Relaxed structures: I4/mmm TiAl3(001) on Pnma InSbS3(001)

5 cells of TiAl3(001) on 2 of InSbS3(001), with [100] along [010]; the film is strained by +0.3% and −2.4% in the plane and +0.5% along its normal. The learned potential PET-MAD placed the film on the substrate, for up to three pairs of terminations. DFT then relaxed up to 6 Å on each side of the interface, with the rest of the substrate held and the rest of the film rigid, and the same atoms of each slab alone.

The interface (45 Al, 12 In, 36 S, 12 Sb and 15 Ti atoms), relaxed in r2SCAN+rVV10:
120
Lattice="3.827 0 0 0 18.6296 0 0 0 44.8" pbc="T T F"
S 2.871 7.647 6.864
S 2.871 16.962 6.864
Sb 0.962 9.114 7.794
Sb 0.962 18.428 7.794
S 0.959 4.524 7.988
S 0.959 13.838 7.988
In 2.874 5.961 8.876
In 2.874 15.276 8.876
S 2.869 1.451 9.431
S 2.869 10.766 9.431
S 0.961 7.773 9.853
S 0.961 17.088 9.853
In 0.961 3.293 10.21
In 0.961 12.608 10.21
S 2.876 4.712 11.149
S 2.876 14.027 11.149
Sb 2.871 0.223 11.616
Sb 2.871 9.538 11.616
S 0.957 1.771 12.354
S 0.957 11.085 12.354
S 0.957 6.428 13.513
S 0.957 15.743 13.513
Sb 2.87 4.899 14.295
Sb 2.87 14.214 14.295
S 2.87 0.031 14.709
S 2.87 9.346 14.709
In 0.957 7.915 15.665
In 0.957 17.23 15.665
S 0.957 3.176 16.043
S 0.957 12.491 16.043
S 2.87 6.138 16.49
S 2.87 15.453 16.49
In 2.87 1.4 16.868
In 2.87 10.715 16.868
S 0.957 9.284 17.824
S 0.957 18.599 17.824
Sb 0.957 4.416 18.239
Sb 0.957 13.73 18.239
S 2.87 2.887 19.021
S 2.87 12.202 19.021
S 2.87 7.544 20.179
S 2.87 16.859 20.179
Sb 0.957 9.159 20.833
Sb 0.957 18.396 20.866
S 0.957 4.851 21.775
S 2.87 10.907 22.043
S 2.871 1.69 22.109
S 0.956 14.079 22.219
In 2.87 6.344 22.572
In 2.87 15.693 22.701
In 0.957 2.812 23.173
S 0.957 8.03 23.153
S 0.956 17.401 23.174
In 0.957 11.864 23.402
S 2.871 5.787 25.172
Sb 0.956 9.676 25.25
Sb 2.87 0.404 25.312
S 0.956 2.969 25.726
S 2.869 12.235 25.698
S 2.87 15.601 25.72
Ti 2.869 10.157 27.233
Ti 2.87 2.574 27.271
Ti 2.869 6.471 27.259
Al 0.956 15.643 27.291
Al 0.956 4.622 27.352
Al 0.956 12.027 27.436
Ti 2.869 13.833 27.425
Ti 2.869 17.472 27.399
Al 0.956 0.67 27.471
Al 0.956 8.276 27.61
Al 2.869 4.495 29.421
Al 2.869 0.765 29.529
Al 0.956 2.636 29.462
Al 0.956 6.364 29.535
Al 2.869 8.271 29.538
Al 0.956 10.139 29.529
Al 2.869 11.981 29.533
Al 2.869 15.676 29.54
Al 0.956 17.53 29.55
Al 0.956 13.837 29.553
Ti 0.956 0.805 31.642
Al 2.869 2.663 31.616
Ti 0.956 4.513 31.61
Ti 0.956 8.228 31.637
Ti 0.956 11.95 31.648
Ti 0.956 15.69 31.65
Al 2.869 6.364 31.652
Al 2.869 10.094 31.666
Al 2.869 13.822 31.667
Al 2.869 17.56 31.659
Al 2.869 0.784 33.785
Al 0.956 2.648 33.773
Al 2.869 4.51 33.785
Al 0.956 6.374 33.773
Al 2.869 8.236 33.785
Al 0.956 10.1 33.773
Al 2.869 11.962 33.785
Al 0.956 13.826 33.773
Al 2.869 15.687 33.785
Al 0.956 17.552 33.773
Al 0.956 0.784 35.88
Ti 2.87 2.646 35.933
Al 0.956 4.51 35.88
Ti 2.87 6.372 35.933
Al 0.956 8.236 35.88
Ti 2.87 10.098 35.933
Al 0.956 11.962 35.88
Ti 2.87 13.824 35.933
Al 0.956 15.688 35.88
Ti 2.87 17.55 35.933
Al 2.869 0.785 37.995
Al 0.954 2.65 37.995
Al 2.869 4.511 37.995
Al 0.954 6.375 37.995
Al 2.869 8.237 37.995
Al 0.954 10.101 37.995
Al 2.869 11.963 37.995
Al 0.954 13.827 37.995
Al 2.869 15.689 37.995
Al 0.954 17.553 37.995

The strained slab of I4/mmm TiAl3(001) alone (45 Al and 15 Ti atoms), relaxed in r2SCAN+rVV10:
60
Lattice="3.827 0 0 0 18.6296 0 0 0 24" pbc="T T F"
Al 0.954 0.749 6.617
Al 0.954 4.475 6.617
Al 0.954 8.201 6.616
Al 0.954 11.927 6.617
Al 0.954 15.653 6.616
Ti 2.868 2.612 6.732
Ti 2.868 6.338 6.732
Ti 2.868 10.064 6.732
Ti 2.868 13.79 6.732
Ti 2.868 17.516 6.732
Al 2.868 0.749 8.818
Al 0.954 2.612 8.825
Al 2.868 4.475 8.818
Al 0.954 6.338 8.825
Al 2.868 8.201 8.818
Al 0.954 10.064 8.825
Al 2.868 11.927 8.818
Al 0.954 13.79 8.825
Al 2.868 15.653 8.818
Al 0.954 17.516 8.825
Ti 0.954 0.75 10.999
Al 2.868 2.612 10.954
Ti 0.954 4.476 10.999
Al 2.868 6.338 10.954
Ti 0.954 8.201 10.999
Al 2.868 10.064 10.954
Ti 0.954 11.927 10.999
Al 2.868 13.79 10.954
Ti 0.954 15.653 10.999
Al 2.868 17.516 10.954
Al 2.867 0.749 13.133
Al 0.954 2.613 13.121
Al 2.867 4.475 13.133
Al 0.954 6.339 13.121
Al 2.867 8.201 13.133
Al 0.954 10.065 13.121
Al 2.867 11.927 13.133
Al 0.954 13.791 13.121
Al 2.867 15.653 13.133
Al 0.954 17.517 13.121
Al 0.954 0.75 15.228
Al 0.954 4.476 15.228
Al 0.954 8.202 15.228
Al 0.954 11.928 15.228
Al 0.954 15.653 15.228
Ti 2.869 2.612 15.281
Ti 2.869 6.338 15.281
Ti 2.869 10.064 15.281
Ti 2.869 13.79 15.281
Ti 2.869 17.516 15.281
Al 2.868 0.751 17.343
Al 0.952 2.615 17.343
Al 2.868 4.477 17.343
Al 0.952 6.341 17.343
Al 2.868 8.203 17.343
Al 0.952 10.067 17.343
Al 2.868 11.929 17.343
Al 0.952 13.793 17.343
Al 2.868 15.655 17.343
Al 0.952 17.519 17.343

The interface (45 Al, 12 In, 36 S, 12 Sb and 15 Ti atoms), relaxed in r2SCAN+rVV10:
120
Lattice="3.827 0 0 0 18.6296 0 0 0 44.8" pbc="T T F"
S 2.871 7.647 6.822
S 2.871 16.962 6.822
Sb 0.962 9.114 7.753
Sb 0.962 18.428 7.753
S 0.959 4.524 7.947
S 0.959 13.838 7.947
In 2.874 5.961 8.835
In 2.874 15.276 8.835
S 2.869 1.451 9.39
S 2.869 10.766 9.39
S 0.961 7.773 9.812
S 0.961 17.088 9.812
In 0.961 3.293 10.169
In 0.961 12.608 10.169
S 2.876 4.712 11.108
S 2.876 14.027 11.108
Sb 2.871 0.223 11.575
Sb 2.871 9.538 11.575
S 0.957 1.771 12.313
S 0.957 11.085 12.313
S 0.957 6.428 13.472
S 0.957 15.743 13.472
Sb 2.87 4.899 14.254
Sb 2.87 14.214 14.254
S 2.87 0.031 14.668
S 2.87 9.346 14.668
In 0.957 7.915 15.624
In 0.957 17.23 15.624
S 0.957 3.176 16.002
S 0.957 12.491 16.002
S 2.87 6.138 16.449
S 2.87 15.453 16.449
In 2.87 1.4 16.827
In 2.87 10.715 16.827
S 0.957 9.284 17.783
S 0.957 18.599 17.783
Sb 0.957 4.416 18.198
Sb 0.957 13.73 18.198
S 2.87 2.887 18.98
S 2.87 12.202 18.98
S 2.87 7.544 20.138
S 2.87 16.859 20.138
Sb 0.856 18.464 20.865
Sb 0.958 9.036 21.041
S 1.01 13.864 21.31
S 0.926 4.515 21.469
In 2.952 15.279 22.187
In 2.838 5.962 22.281
S 2.944 1.332 22.505
S 2.901 10.819 22.765
S 1.067 16.995 22.966
S 0.966 7.609 23.164
In 0.96 2.821 23.415
In 0.991 12.401 23.379
S 2.749 14.122 24.532
S 2.794 4.181 24.683
Sb 3.601 17.544 25.059
Sb 2.522 8.725 25.359
S 1.149 1.017 25.542
S 0.718 11.58 25.921
Al 2.629 14.819 27.019
Al 2.562 3.816 27.053
Al 0.674 9.159 27.274
Al 0.724 16.609 27.34
Al 2.496 0.134 27.402
Al 2.586 7.162 27.396
Al 2.608 11.227 27.361
Al 0.625 2.07 27.501
Al 0.706 13.183 27.523
Al 0.668 5.454 27.554
Ti 2.602 9.277 29.294
Ti 2.583 16.762 29.276
Ti 2.577 1.905 29.377
Ti 2.608 13.056 29.384
Al 0.664 0.015 29.456
Ti 2.589 5.517 29.456
Al 0.682 7.388 29.474
Al 0.692 11.161 29.468
Al 0.679 14.933 29.519
Al 0.672 3.736 29.605
Al 2.589 7.439 31.548
Al 0.677 9.294 31.539
Al 2.596 11.149 31.529
Al 2.592 14.895 31.544
Al 0.674 16.772 31.548
Al 2.579 18.614 31.543
Al 0.667 1.828 31.581
Al 2.586 3.703 31.587
Al 0.674 5.579 31.604
Al 0.68 13.019 31.555
Al 2.587 1.843 33.742
Ti 0.675 3.706 33.679
Al 2.587 5.569 33.742
Ti 0.675 7.432 33.679
Al 2.587 9.294 33.742
Ti 0.675 11.158 33.679
Al 2.587 13.021 33.742
Ti 0.675 14.884 33.679
Al 2.587 16.746 33.742
Ti 0.675 18.61 33.679
Al 0.673 1.844 35.882
Al 2.586 3.705 35.892
Al 0.673 5.57 35.882
Al 2.586 7.431 35.892
Al 0.673 9.296 35.882
Al 2.586 11.157 35.892
Al 0.673 13.021 35.882
Al 2.586 14.883 35.892
Al 0.673 16.747 35.882
Al 2.586 18.609 35.892
Ti 2.586 1.839 37.949
Ti 2.586 5.565 37.949
Ti 2.586 9.29 37.949
Ti 2.586 13.017 37.949
Ti 2.586 16.742 37.949
Al 0.672 3.702 38.045
Al 0.672 7.428 38.045
Al 0.672 11.154 38.045
Al 0.672 14.88 38.045
Al 0.672 18.606 38.045

The strained slab of I4/mmm TiAl3(001) alone (45 Al and 15 Ti atoms), relaxed in r2SCAN+rVV10:
60
Lattice="3.827 0 0 0 18.6296 0 0 0 24" pbc="T T F"
Al 2.573 0.023 6.68
Al 0.659 1.886 6.68
Al 2.573 3.749 6.68
Al 0.659 5.612 6.68
Al 2.573 7.475 6.68
Al 0.659 9.338 6.68
Al 2.573 11.201 6.68
Al 0.659 13.064 6.681
Al 2.573 14.927 6.68
Al 0.659 16.79 6.68
Ti 2.573 1.886 8.689
Ti 2.573 5.612 8.689
Ti 2.573 9.338 8.689
Ti 2.573 13.064 8.689
Ti 2.573 16.79 8.689
Al 0.659 0.023 8.79
Al 0.659 3.749 8.79
Al 0.659 7.475 8.79
Al 0.659 11.201 8.79
Al 0.659 14.927 8.79
Al 2.573 0.023 10.85
Al 0.659 1.886 10.861
Al 2.573 3.749 10.85
Al 0.659 5.612 10.861
Al 2.573 7.475 10.85
Al 0.659 9.338 10.861
Al 2.573 11.201 10.85
Al 0.659 13.064 10.861
Al 2.573 14.927 10.85
Al 0.659 16.789 10.861
Ti 0.66 0.023 12.978
Al 2.573 1.885 13.04
Ti 0.66 3.749 12.978
Al 2.573 5.611 13.04
Ti 0.66 7.475 12.978
Al 2.573 9.337 13.04
Ti 0.66 11.2 12.978
Al 2.573 13.063 13.04
Ti 0.66 14.927 12.978
Al 2.573 16.789 13.04
Al 2.571 0.022 15.191
Al 0.659 1.887 15.18
Al 2.571 3.748 15.191
Al 0.659 5.612 15.18
Al 2.571 7.474 15.191
Al 0.659 9.338 15.18
Al 2.571 11.2 15.191
Al 0.659 13.064 15.18
Al 2.571 14.925 15.191
Al 0.659 16.79 15.18
Ti 2.571 1.881 17.248
Ti 2.571 5.607 17.248
Ti 2.571 9.333 17.248
Ti 2.571 13.059 17.248
Ti 2.571 16.785 17.248
Al 0.657 0.019 17.343
Al 0.657 3.745 17.343
Al 0.657 7.471 17.343
Al 0.657 11.197 17.343
Al 0.657 14.923 17.343
